Relaxed structures from a DFT study of an O vacancy holding one H in amorphous Ga-Zn oxide (Ga:Zn = 5:1)

They can include metastable forms and reference structures, such as a clean host or a free molecule. Learned potentials proposed many of the starting structures, and made any amorphous part.

A periodic cell (Ga60HO101Zn12, charge -1), relaxed in r2SCAN:
174
Lattice="12.803 0 0 0 12.803 0 0 0 12.803" pbc="T T T"
O 0.37 2.134 0.04
O 7.66 9.31 0.047
O 2.416 8.182 0.133
Ga 2.414 9.976 0.243
Ga 9.549 3.192 0.311
O 10.117 1.474 0.359
Ga 3.958 7.252 0.397
O 5.344 0.28 0.608
O 7.611 6.356 0.594
O 8.986 11.82 0.599
Ga 2.087 2.197 0.744
O 11.016 4.287 0.811
O 10.448 9.291 0.806
O 12.604 7.285 0.858
Ga 7.162 12.48 0.965
O 5.534 4.268 1.064
O 11.963 12.31 1.063
Ga 5.866 2.162 1.185
Ga 7.028 7.981 1.177
O 2.294 0.377 1.347
O 1.077 10.513 1.427
O 3.858 10.55 1.407
O 8.325 3.616 1.629
Zn 1.158 6.007 1.574
O 5.233 8.049 1.645
Ga 8.752 10.191 1.634
Ga 3.987 12.397 1.619
Ga 7.095 5.019 1.725
Ga 10.225 12.752 1.661
O 3.11 6.147 1.851
Ga 11.42 8.144 1.95
O 7.335 1.293 2.032
Ga 0.735 12.362 2.121
O 1.919 3.323 2.198
Zn 3.8 4.178 2.237
O 4.394 2.269 2.252
O 7.008 11.171 2.278
Ga 10.963 5.042 2.513
O 8.145 8.637 2.548
O 10.319 6.81 2.737
Ga 4.459 9.31 2.794
O 9.947 11.07 2.817
O 12.726 5.319 2.922
Ga 8.665 2.339 3.014
O 0.091 1.097 3.117
Ga 1.24 9.612 3.074
O 10.005 1.01 3.158
O 7.392 5.837 3.289
O 2.775 8.643 3.345
O 4.643 12.591 3.338
O 12.502 8.676 3.37
O 10.153 3.809 3.546
Ga 1.253 2.46 3.681
Ga 3.424 6.649 3.652
Ga 9.008 7.597 3.825
O 1.2 11.377 3.761
Ga 4.419 1.506 3.921
O 4.386 5 3.913
Ga 6.243 11.632 3.907
O 4.92 7.655 4.245
O 5.177 10.14 4.309
Ga 11.394 0.845 4.433
O 2.831 2.164 4.622
Ga 6.355 6.513 4.586
Ga 9.784 10.649 4.565
Ga 0.336 5.179 4.693
O 1.957 6.114 4.722
O 8.227 2.627 4.801
O 10.161 8.83 4.864
O 5.469 2.518 5.033
O 0.469 3.398 5.074
O 6.592 0.097 5.201
O 7.857 7.435 5.23
Zn 11.968 8.024 5.221
O 8.011 10.721 5.198
Ga 9.811 3.493 5.325
O 10.805 11.964 5.368
Ga 1.431 12.198 5.372
Ga 4.772 4.179 5.524
O 0.089 0.623 5.627
O 10.938 2.112 5.745
O 11.977 6.093 5.76
Ga 4.546 9.008 5.756
O 3.049 0.018 5.858
Ga 7.02 1.829 5.973
O 5.832 5.579 6.082
O 0.913 8.393 6.187
Zn 7.835 9.025 6.225
Ga 2.086 6.951 6.347
Ga 3.083 1.98 6.53
O 9.656 4.752 6.584
O 3.79 7.487 6.578
O 3.341 10.202 6.615
Ga 7.394 11.885 6.622
Ga 12.627 2.316 6.657
O 0.638 11.198 6.771
O 3.579 3.799 6.86
Ga 11.763 12.064 6.949
O 5.972 8.635 7.01
Ga 1.66 9.74 7.195
Ga 4.012 12.063 7.209
O 8.071 0.666 7.251
O 6.676 3.119 7.342
O 5.692 11.364 7.342
Ga 11.284 5.319 7.43
O 1.522 1.827 7.484
Ga 5.493 6.767 7.501
O 4.452 1.2 7.582
O 12.269 3.753 7.82
Zn 8.139 4.393 7.838
O 7.941 10.387 7.823
O 1.744 6.064 7.887
O 12.131 0.658 8.143
O 7.204 6.128 8.209
O 11.941 6.902 8.409
O 10.816 11.221 8.4
Zn 3.228 4.799 8.501
O 9.51 8.265 8.526
Ga 6.14 9.955 8.512
Ga 5.56 2.318 8.577
O 2.85 11.965 8.715
Ga 1.3 0.398 8.76
O 9.132 2.786 8.915
Ga 0.841 7.232 8.94
O 1.36 9.082 8.929
Ga 9.45 10.095 8.87
O 4.434 6.33 8.96
Ga 8.493 1.034 9.108
O 10.08 5.356 9.08
Ga 7.948 7.426 9.183
Zn 0.437 3.258 9.45
O 6.665 1.256 9.598
O 6.529 8.478 9.623
Ga 10.558 7.064 9.675
Ga 11.474 12.524 9.748
O 0.43 11.848 9.794
O 4.543 3.244 9.851
O 2.087 4.182 9.985
O 1.487 1.623 10.124
Ga 10.122 3.781 10.061
O 5.381 10.713 10.088
Ga 1.182 10.309 10.329
Ga 3.867 11.717 10.281
H 11.598 1.217 10.551
Ga 3.111 2.285 10.58
Ga 5.135 6.606 10.607
O 8.859 10.254 10.598
O 1.114 6.891 10.733
O 4.172 0.619 10.838
O 11.829 3.712 10.783
O 8.798 7.103 10.789
O 6.237 5.194 11.024
O 11.221 7.933 11.12
Ga 8.942 12.069 11.181
Ga 5.968 0.877 11.269
Ga 2.068 5.388 11.333
Zn 6.335 9.478 11.373
O 2.696 10.764 11.354
O 10.855 11.846 11.414
O 9.053 3.97 11.566
Zn 8.004 5.579 11.652
Zn 9.438 8.733 11.837
O 0.338 9.674 11.819
Ga 5.089 4.004 11.888
O 3.81 5.706 11.875
O 5.154 7.931 11.854
O 7.2 12.441 11.856
Ga 0.071 7.841 11.957
Zn 11.776 0.889 12.234
O 6.175 2.474 12.182
O 3.327 2.905 12.338
Ga 12.441 3.796 12.525
O 1.023 4.945 12.739
Zn 11.706 10.645 12.762

A periodic cell (Ga60HO101Zn12, charge -1), relaxed in HSE06:
174
Lattice="12.803 0 0 0 12.803 0 0 0 12.803" pbc="T T T"
O 0.378 2.142 0.037
O 7.649 9.301 0.04
O 2.43 8.205 0.137
Ga 2.434 9.992 0.243
Ga 9.546 3.2 0.319
O 10.12 1.487 0.367
Ga 3.952 7.266 0.416
O 5.36 0.258 0.618
O 7.587 6.348 0.604
O 8.991 11.813 0.613
Ga 2.091 2.198 0.736
O 11.011 4.287 0.823
O 10.449 9.294 0.808
O 12.601 7.304 0.852
Ga 7.183 12.471 0.961
O 5.523 4.288 1.127
O 11.965 12.312 1.061
Ga 5.874 2.113 1.202
Ga 7.031 7.982 1.18
O 2.302 0.381 1.34
O 1.094 10.524 1.415
O 3.865 10.557 1.412
O 8.315 3.605 1.636
Zn 1.151 6.027 1.577
O 5.236 8.065 1.643
Ga 8.766 10.192 1.64
Ga 3.991 12.399 1.622
Ga 10.23 12.752 1.659
Ga 7.105 5.018 1.752
O 3.104 6.164 1.871
Ga 11.419 8.15 1.949
O 7.351 1.28 2.033
Ga 0.739 12.363 2.111
O 4.399 2.252 2.244
O 1.93 3.306 2.199
Zn 3.791 4.167 2.285
O 7.017 11.17 2.279
Ga 10.968 5.048 2.522
O 8.159 8.634 2.538
O 10.324 6.815 2.739
Ga 4.456 9.312 2.799
O 9.951 11.072 2.824
O 12.729 5.321 2.933
Ga 8.679 2.331 3.015
O 0.102 1.087 3.122
Ga 1.243 9.617 3.056
O 10.025 1.014 3.151
O 7.388 5.839 3.307
O 2.776 8.656 3.348
O 4.647 12.59 3.337
O 12.514 8.675 3.359
O 10.147 3.821 3.548
Ga 1.261 2.445 3.68
Ga 3.426 6.651 3.667
O 1.189 11.374 3.745
Ga 9.022 7.615 3.827
Ga 4.428 1.501 3.916
O 4.375 5.003 3.934
Ga 6.24 11.628 3.897
O 4.921 7.656 4.247
O 5.182 10.136 4.309
Ga 11.4 0.842 4.436
O 2.837 2.135 4.611
Ga 6.362 6.527 4.6
Ga 9.795 10.651 4.569
Ga 0.351 5.173 4.698
O 1.959 6.122 4.736
O 8.249 2.61 4.797
O 10.18 8.834 4.853
O 5.492 2.526 4.994
O 0.49 3.393 5.067
O 6.607 0.087 5.184
O 7.867 7.449 5.223
Zn 11.988 8.014 5.219
O 8.032 10.72 5.21
Ga 9.821 3.49 5.322
O 10.809 11.968 5.372
Ga 1.416 12.181 5.36
Ga 4.795 4.173 5.529
O 0.09 0.615 5.626
O 10.96 2.121 5.733
O 11.987 6.077 5.763
Ga 4.549 9.006 5.763
O 3.029 12.791 5.844
Ga 7.024 1.82 5.949
O 5.834 5.588 6.086
O 0.922 8.368 6.213
Zn 7.82 9.033 6.224
Ga 2.103 6.934 6.37
Ga 3.084 1.966 6.511
O 9.668 4.737 6.589
O 3.803 7.482 6.578
O 3.34 10.188 6.625
Ga 7.391 11.883 6.616
Ga 12.643 2.314 6.653
O 0.625 11.168 6.744
O 3.58 3.782 6.83
Ga 11.771 12.058 6.948
O 5.973 8.634 7.013
O 8.056 0.664 7.245
Ga 1.657 9.729 7.196
Ga 4.008 12.051 7.189
O 6.678 3.11 7.308
O 5.691 11.355 7.33
Ga 11.294 5.307 7.435
O 4.485 1.17 7.497
O 1.533 1.812 7.471
Ga 5.489 6.769 7.511
O 12.282 3.745 7.817
Zn 8.132 4.392 7.827
O 7.942 10.4 7.828
O 1.77 6.061 7.912
O 12.148 0.646 8.136
O 7.196 6.128 8.225
O 11.948 6.894 8.415
O 10.818 11.224 8.399
Ga 5.545 2.301 8.519
Zn 3.26 4.738 8.525
O 9.506 8.27 8.538
Ga 6.145 9.972 8.516
O 2.868 11.988 8.712
Ga 1.311 0.403 8.759
O 9.121 2.798 8.926
Ga 0.848 7.227 8.942
O 1.364 9.081 8.931
Ga 9.45 10.102 8.866
O 4.436 6.322 8.968
Ga 8.477 1.052 9.09
O 10.096 5.353 9.085
Ga 7.939 7.435 9.183
Zn 0.421 3.256 9.47
O 6.656 1.296 9.59
O 6.541 8.506 9.612
O 4.46 3.232 9.685
Ga 10.553 7.063 9.665
Ga 11.493 12.518 9.739
O 0.444 11.842 9.78
O 2.057 4.196 10.013
O 1.499 1.626 10.117
Ga 10.106 3.789 10.075
O 5.375 10.724 10.091
Ga 1.186 10.306 10.329
Ga 3.87 11.735 10.282
H 11.606 1.222 10.524
Ga 3.12 2.304 10.558
Ga 5.092 6.559 10.628
O 8.874 10.273 10.592
O 1.095 6.905 10.743
O 4.186 0.634 10.841
O 11.806 3.694 10.803
O 8.774 7.086 10.783
O 6.176 5.149 11.073
O 11.188 7.92 11.123
Ga 8.941 12.097 11.129
Ga 5.978 0.915 11.261
Ga 2.035 5.401 11.347
Zn 6.304 9.45 11.369
O 2.695 10.773 11.35
O 10.846 11.877 11.405
O 9.042 3.978 11.579
Zn 7.962 5.572 11.65
O 5.145 7.9 11.848
Zn 9.41 8.731 11.827
O 0.312 9.678 11.797
O 3.773 5.71 11.912
Ga 0.035 7.854 11.948
O 7.238 12.514 11.859
Ga 5.045 4.046 12.052
Zn 11.769 0.899 12.233
O 6.127 2.494 12.212
O 3.332 2.923 12.324
Ga 12.432 3.796 12.538
Zn 11.685 10.657 12.746
O 1.001 4.952 12.752

A periodic cell (Ga60HO101Zn12, charge +1), relaxed in r2SCAN:
174
Lattice="12.803 0 0 0 12.803 0 0 0 12.803" pbc="T T T"
O 2.427 8.201 0.035
O 7.689 9.308 0.044
O 0.372 2.167 0.105
Zn 11.788 10.621 0.069
Ga 9.566 3.175 0.282
Ga 2.48 9.984 0.266
Ga 3.946 7.232 0.38
O 10.105 1.453 0.475
O 7.685 6.369 0.473
O 5.38 0.258 0.571
O 8.992 11.736 0.721
Ga 2.098 2.228 0.766
O 11.018 4.294 0.786
O 10.461 9.275 0.876
O 5.574 4.274 0.997
Ga 7.152 12.478 0.996
Ga 5.916 2.185 1.15
O 0.005 7.401 1.062
Ga 7.019 7.952 1.125
O 11.948 12.284 1.124
O 2.304 0.393 1.33
O 1.061 10.5 1.371
O 3.887 10.555 1.411
O 8.327 3.613 1.573
Ga 7.143 5.042 1.619
O 5.229 8.031 1.624
Ga 3.986 12.412 1.569
Zn 1.188 5.928 1.663
Ga 8.738 10.118 1.756
Ga 10.233 12.717 1.777
O 3.14 6.143 1.859
O 7.358 1.284 2.02
Ga 11.448 8.132 2.027
Ga 0.762 12.384 2.137
O 1.968 3.352 2.227
Zn 3.867 4.221 2.213
O 4.471 2.321 2.255
O 6.966 11.15 2.284
Ga 10.984 5.027 2.493
O 8.087 8.572 2.564
O 10.323 6.777 2.724
Ga 4.471 9.265 2.804
O 9.876 11.051 2.931
Ga 8.714 2.36 2.956
O 12.727 5.286 2.988
Ga 1.218 9.605 3.047
O 0.116 1.118 3.124
O 9.998 0.994 3.235
O 7.367 5.87 3.19
O 2.756 8.621 3.284
O 4.564 12.644 3.312
O 10.17 3.775 3.503
O 12.467 8.753 3.456
Ga 1.251 2.503 3.702
Ga 3.401 6.695 3.658
O 1.234 11.379 3.733
Ga 8.968 7.502 3.807
Ga 6.098 11.664 3.832
Ga 4.395 1.561 3.909
O 4.456 5.061 3.928
O 4.921 7.675 4.247
O 5.135 10.159 4.301
Ga 11.418 0.845 4.471
Ga 6.306 6.465 4.523
O 2.862 2.275 4.648
O 8.191 2.716 4.715
Ga 9.821 10.594 4.689
Ga 0.329 5.194 4.769
O 1.976 6.113 4.765
O 10.131 8.738 4.859
O 5.469 2.511 5.097
O 0.469 3.41 5.114
O 6.656 12.794 5.122
O 7.851 7.276 5.233
Ga 9.826 3.478 5.279
Zn 11.94 8.017 5.265
O 10.881 11.949 5.383
Ga 1.408 12.19 5.363
Ga 4.734 4.2 5.515
O 0.126 0.673 5.631
O 8.208 10.566 5.609
O 3.015 0.055 5.85
Ga 7.045 1.748 5.775
O 10.924 2.115 5.776
O 11.956 6.086 5.848
Ga 4.614 9.094 5.816
O 5.949 5.496 6.125
O 0.885 8.393 6.222
Ga 2.106 7.003 6.37
Zn 8.102 8.77 6.378
Ga 3.074 1.994 6.54
O 9.586 4.744 6.535
O 3.843 7.501 6.558
O 3.285 10.207 6.609
Ga 12.636 2.316 6.694
Ga 7.378 11.85 6.682
O 0.607 11.22 6.778
O 3.688 3.799 6.949
O 8.128 0.733 6.981
O 6.037 8.718 7.046
Ga 11.753 12.114 7.003
Zn 7.762 4.871 7.175
Ga 1.609 9.761 7.218
Ga 3.952 12.052 7.195
O 5.613 11.342 7.264
O 4.472 1.217 7.545
O 1.552 1.898 7.533
O 6.995 3.005 7.55
Ga 11.22 5.277 7.468
Ga 5.458 6.893 7.508
O 12.249 3.751 7.838
O 1.686 6.121 7.893
O 12.195 0.738 8.141
O 9.172 8.606 8.059
O 7.149 6.325 8.213
O 7.789 11.042 8.384
Ga 8.157 1.692 8.53
Zn 3.179 4.884 8.5
O 10.712 11.451 8.462
Ga 5.461 2.364 8.569
O 11.785 6.844 8.602
Ga 6.151 10.108 8.612
O 2.824 11.995 8.72
Ga 1.299 0.421 8.782
O 1.263 9.101 8.936
Ga 9.373 10.267 8.864
O 4.417 6.374 8.958
Ga 0.746 7.257 8.96
O 10.054 5.056 9.096
Ga 8.01 7.621 9.112
O 9.711 1.91 9.355
Zn 0.483 3.261 9.439
O 6.662 1.261 9.513
O 6.583 8.6 9.674
O 0.37 11.878 9.794
Ga 11.464 12.711 9.777
O 4.557 3.26 9.899
O 2.114 4.186 9.982
Ga 10.213 3.494 10.07
Ga 10.674 6.51 10.067
O 1.509 1.62 10.165
O 5.296 10.748 10.189
Ga 1.051 10.314 10.349
Ga 3.776 11.734 10.322
Ga 3.127 2.275 10.617
Ga 5.141 6.587 10.602
O 8.907 7.064 10.61
H 11.803 1.282 10.668
O 1.141 6.893 10.726
O 9.132 10.047 10.694
O 4.225 0.629 10.82
O 11.902 3.785 10.789
O 6.258 5.176 10.965
Ga 6.044 0.837 11.218
Ga 2.086 5.392 11.325
Zn 6.276 9.468 11.426
O 2.559 10.808 11.383
O 10.788 12.011 11.432
O 9.077 3.893 11.497
Zn 8.036 5.53 11.517
O 11.234 7.324 11.567
Ga 9.001 11.635 11.63
O 0.069 9.563 11.681
Ga 5.122 3.981 11.845
O 7.354 12.464 11.835
O 3.829 5.694 11.869
O 5.183 7.891 11.868
Zn 9.572 8.517 11.949
O 6.218 2.44 12.138
Ga 0.188 7.747 12.09
Zn 11.768 0.91 12.346
O 3.349 2.906 12.361
Ga 12.474 3.827 12.537
O 1.032 5.006 12.75

A periodic cell (Ga60HO101Zn12, charge +1), relaxed in HSE06:
174
Lattice="12.803 0 0 0 12.803 0 0 0 12.803" pbc="T T T"
O 2.438 8.207 0.047
O 7.691 9.288 0.043
O 0.375 2.161 0.108
Zn 11.775 10.629 0.062
Ga 9.566 3.18 0.288
Ga 2.482 9.984 0.273
Ga 3.946 7.234 0.381
O 10.106 1.458 0.473
O 7.665 6.357 0.475
O 5.382 0.249 0.589
O 8.994 11.737 0.723
Ga 2.096 2.216 0.769
O 11.021 4.286 0.798
O 10.464 9.281 0.884
O 5.571 4.253 0.993
O 12.786 7.39 1.034
Ga 7.155 12.481 1.001
Ga 7.03 7.942 1.141
O 11.95 12.284 1.134
Ga 5.913 2.169 1.151
O 2.308 0.388 1.34
O 1.074 10.506 1.381
O 3.886 10.555 1.418
O 8.328 3.61 1.578
Ga 7.131 5.028 1.617
Zn 1.186 5.94 1.649
O 5.236 8.042 1.61
Ga 3.988 12.407 1.581
Ga 8.745 10.124 1.757
Ga 10.237 12.724 1.774
O 3.142 6.147 1.862
O 7.365 1.287 2.014
Ga 11.456 8.135 2.02
Ga 0.764 12.379 2.142
O 1.975 3.331 2.229
Zn 3.865 4.212 2.217
O 4.482 2.312 2.263
O 6.974 11.155 2.286
Ga 10.988 5.031 2.499
O 8.104 8.575 2.561
O 10.333 6.785 2.729
Ga 4.467 9.254 2.802
O 9.865 11.066 2.935
Ga 8.718 2.361 2.957
O 12.73 5.289 2.987
O 0.127 1.108 3.14
Ga 1.229 9.611 3.051
O 10.015 1.008 3.226
O 7.329 5.865 3.177
O 2.759 8.624 3.289
O 4.566 12.64 3.322
O 12.487 8.74 3.441
O 10.159 3.793 3.509
Ga 1.261 2.494 3.706
Ga 3.405 6.682 3.66
O 1.228 11.379 3.74
Ga 9.003 7.541 3.814
Ga 6.093 11.656 3.828
Ga 4.398 1.558 3.912
O 4.417 5.04 3.938
O 4.921 7.664 4.237
O 5.138 10.146 4.296
Ga 11.422 0.85 4.473
Ga 6.322 6.483 4.524
O 2.864 2.249 4.654
O 8.2 2.703 4.716
Ga 9.825 10.612 4.691
Ga 0.338 5.195 4.764
O 1.97 6.131 4.769
O 10.154 8.761 4.847
O 5.472 2.507 5.099
O 0.484 3.413 5.107
O 6.665 12.783 5.112
O 7.871 7.288 5.214
Ga 9.826 3.48 5.278
Zn 11.958 8.018 5.26
O 10.882 11.961 5.389
Ga 1.404 12.192 5.366
Ga 4.745 4.199 5.517
O 0.122 0.67 5.639
O 8.223 10.572 5.618
Ga 7.046 1.738 5.76
O 10.94 2.129 5.765
O 11.963 6.082 5.842
Ga 4.614 9.1 5.819
O 3.01 0.043 5.861
O 5.95 5.507 6.112
O 0.892 8.403 6.232
Ga 2.111 7.018 6.367
Zn 8.082 8.777 6.381
Ga 3.078 1.99 6.542
O 9.591 4.736 6.541
O 3.849 7.507 6.548
O 3.289 10.204 6.625
Ga 12.648 2.323 6.687
Ga 7.377 11.852 6.677
O 0.604 11.217 6.773
O 3.699 3.791 6.947
O 8.105 0.741 6.982
O 6.038 8.719 7.036
Ga 11.759 12.119 7.005
Zn 7.763 4.87 7.182
Ga 1.61 9.768 7.226
Ga 3.951 12.052 7.201
O 5.614 11.344 7.266
O 4.473 1.215 7.542
O 1.554 1.889 7.526
Ga 11.229 5.272 7.464
Ga 5.457 6.899 7.503
O 6.986 3.013 7.56
O 12.265 3.754 7.83
O 1.692 6.146 7.891
O 12.204 0.728 8.149
O 9.164 8.617 8.062
O 7.146 6.338 8.2
O 7.793 11.055 8.376
Ga 8.144 1.706 8.525
Zn 3.163 4.885 8.488
O 10.721 11.445 8.464
Ga 5.455 2.361 8.567
O 11.785 6.853 8.59
Ga 6.158 10.134 8.621
O 2.831 12.003 8.727
Ga 1.301 0.422 8.78
O 4.423 6.364 8.948
O 1.264 9.103 8.939
Ga 9.37 10.276 8.862
Ga 0.741 7.264 8.959
O 10.079 5.058 9.099
Ga 7.994 7.634 9.104
O 9.688 1.942 9.347
O 6.657 1.264 9.51
Zn 0.477 3.258 9.452
O 6.588 8.629 9.657
O 0.385 11.868 9.793
Ga 11.483 12.684 9.781
O 4.549 3.238 9.903
O 2.104 4.199 9.977
Ga 10.655 6.538 10.039
Ga 10.205 3.503 10.081
O 1.521 1.619 10.157
O 5.296 10.755 10.194
Ga 3.776 11.73 10.328
Ga 1.062 10.309 10.356
H 11.794 1.273 10.649
Ga 3.135 2.252 10.626
Ga 5.104 6.548 10.608
O 8.889 7.06 10.591
O 1.119 6.895 10.728
O 9.128 10.066 10.689
O 4.233 0.616 10.833
O 11.892 3.748 10.806
O 6.236 5.157 10.972
Ga 6.053 0.835 11.212
Ga 2.069 5.394 11.323
Zn 6.258 9.44 11.425
O 2.567 10.799 11.386
O 10.789 12.004 11.436
O 9.079 3.904 11.509
Zn 8.017 5.531 11.513
O 11.207 7.36 11.533
Ga 9 11.642 11.635
O 0.079 9.571 11.689
O 5.169 7.869 11.848
O 7.361 12.475 11.844
Ga 5.113 3.958 11.853
O 3.809 5.688 11.871
Zn 9.543 8.526 11.943
O 6.209 2.424 12.143
Ga 0.152 7.755 12.072
Zn 11.766 0.911 12.348
O 3.345 2.891 12.362
Ga 12.472 3.817 12.547
O 1.026 4.994 12.747

A periodic cell (Ga60HO101Zn12, charge +1), relaxed in r2SCAN:
174
Lattice="12.803 0 0 0 12.803 0 0 0 12.803" pbc="T T T"
O 0.421 2.162 0.111
Ga 9.534 3.199 0.311
Ga 2.481 9.993 0.281
Ga 3.91 7.233 0.365
Zn 11.982 10.521 0.36
O 10.088 1.487 0.454
O 7.66 6.404 0.479
O 5.352 0.288 0.568
O 9.047 11.794 0.574
Ga 2.156 2.247 0.78
O 11.03 4.265 0.803
Ga 6.899 8.029 0.905
O 10.493 9.299 0.933
Ga 7.171 12.491 0.937
O 5.519 4.29 0.978
Ga 5.869 2.18 1.148
O 0.005 7.396 1.072
O 11.934 12.295 1.198
O 2.288 0.413 1.355
O 1.043 10.505 1.386
O 3.872 10.569 1.413
Ga 7.085 5.044 1.549
O 8.303 3.65 1.61
Zn 1.159 5.859 1.623
O 5.178 8.05 1.606
Ga 3.975 12.421 1.562
Ga 8.737 10.166 1.661
O 3.099 6.161 1.834
Ga 10.168 12.746 1.759
O 7.33 1.306 2.011
Ga 11.441 8.097 2.06
O 4.377 2.314 2.2
O 1.934 3.437 2.184
Zn 3.867 4.25 2.221
O 6.976 11.178 2.229
Ga 0.748 12.456 2.188
O 8.026 8.581 2.361
Ga 10.97 4.993 2.507
O 10.279 6.75 2.684
Ga 4.468 9.282 2.817
O 9.783 11.108 2.911
Ga 8.641 2.388 3.025
O 12.698 5.298 2.987
O 0.102 1.205 3.136
Ga 1.196 9.623 3.082
O 9.989 1.077 3.191
O 7.291 5.859 3.158
O 2.738 8.658 3.273
O 4.565 12.65 3.295
Ga 8.651 7.214 3.416
O 12.445 8.764 3.47
O 10.076 3.856 3.569
Ga 3.377 6.698 3.64
Ga 1.249 2.595 3.674
O 1.213 11.422 3.738
Ga 6.119 11.707 3.798
Ga 4.358 1.567 3.88
O 4.431 5.069 3.921
O 4.883 7.713 4.211
O 5.176 10.182 4.291
Ga 11.399 0.959 4.434
Ga 6.256 6.508 4.55
O 2.802 2.228 4.615
O 1.946 6.178 4.741
Ga 9.834 10.698 4.69
O 8.194 2.685 4.814
Ga 0.308 5.28 4.767
O 5.439 2.508 5.019
O 7.852 7.394 5.041
O 6.687 0.055 5.085
O 0.49 3.492 5.1
O 10.285 8.976 5.167
O 10.854 12.103 5.306
Ga 1.447 12.266 5.348
Ga 9.774 3.551 5.364
Zn 11.976 8.14 5.386
Ga 4.778 4.187 5.539
O 0.108 0.706 5.655
O 8.254 10.592 5.696
O 3.069 0.071 5.825
O 10.96 2.212 5.759
Ga 4.625 9.064 5.79
Ga 6.994 1.836 5.947
O 11.989 6.171 5.878
O 5.853 5.585 6.077
O 0.947 8.462 6.244
Zn 8.588 8.678 6.212
Ga 2.117 7.027 6.367
Ga 3.068 2.009 6.535
Ga 12.668 2.44 6.629
O 9.635 4.801 6.643
O 3.836 7.512 6.56
O 3.364 10.232 6.627
Ga 7.341 11.895 6.584
O 0.674 11.287 6.767
O 3.56 3.829 6.857
Ga 11.809 12.185 6.868
O 6.023 8.638 7.04
O 7.985 0.698 7.205
Ga 1.68 9.825 7.234
Ga 4.001 12.089 7.193
O 6.609 3.134 7.321
O 5.665 11.335 7.269
O 1.51 1.865 7.515
Ga 11.268 5.364 7.487
Ga 5.502 6.786 7.492
O 4.427 1.212 7.591
O 12.291 3.811 7.844
Zn 8.064 4.387 7.818
O 1.684 6.135 7.887
O 9.155 8.538 8.098
O 12.091 0.701 8.222
O 7.211 6.127 8.212
O 10.817 11.202 8.236
Zn 3.164 4.865 8.465
O 11.817 7.056 8.547
Ga 5.999 9.895 8.48
O 7.755 10.893 8.516
Ga 5.547 2.312 8.583
O 2.824 11.984 8.694
Ga 1.292 0.402 8.763
O 9.04 2.807 8.872
O 4.431 6.34 8.946
Ga 0.791 7.317 8.939
O 1.371 9.131 8.95
Ga 9.474 10.152 8.883
Ga 8.473 1.047 9.049
Ga 7.959 7.503 9.062
H 7.572 11.616 9.146
O 10.226 5.24 9.186
Zn 0.433 3.203 9.442
O 6.633 1.184 9.566
O 6.514 8.47 9.648
Ga 11.451 12.369 9.576
O 0.407 11.818 9.758
O 4.563 3.228 9.9
O 2.076 4.154 9.955
Ga 10.702 6.786 10.022
Ga 10.101 3.629 10.068
O 5.253 10.675 10.057
O 1.468 1.582 10.165
Ga 3.781 11.732 10.286
Ga 1.117 10.293 10.382
Ga 3.093 2.277 10.586
Ga 5.171 6.63 10.577
O 8.909 7.198 10.611
O 1.117 6.896 10.709
O 9.453 10.33 10.707
O 11.764 3.3 10.825
O 4.156 0.612 10.853
O 6.273 5.215 10.978
Ga 5.964 0.858 11.261
Ga 2.075 5.389 11.28
Zn 6.264 9.524 11.33
Ga 9.077 12.129 11.336
O 10.954 12.546 11.296
O 2.604 10.819 11.402
Zn 8.056 5.642 11.52
O 9.07 4.002 11.563
O 11.245 7.49 11.569
O 0.111 9.612 11.728
Ga 5.116 3.985 11.782
O 3.807 5.731 11.828
O 7.251 12.433 11.828
O 5.244 7.893 11.911
Zn 9.6 8.729 11.92
O 6.207 2.466 12.149
Ga 0.227 7.778 12.106
O 3.328 2.934 12.324
Zn 11.846 0.952 12.474
Ga 12.435 3.775 12.5
O 0.944 5.011 12.659
O 7.688 9.359 12.688
O 2.406 8.219 12.784
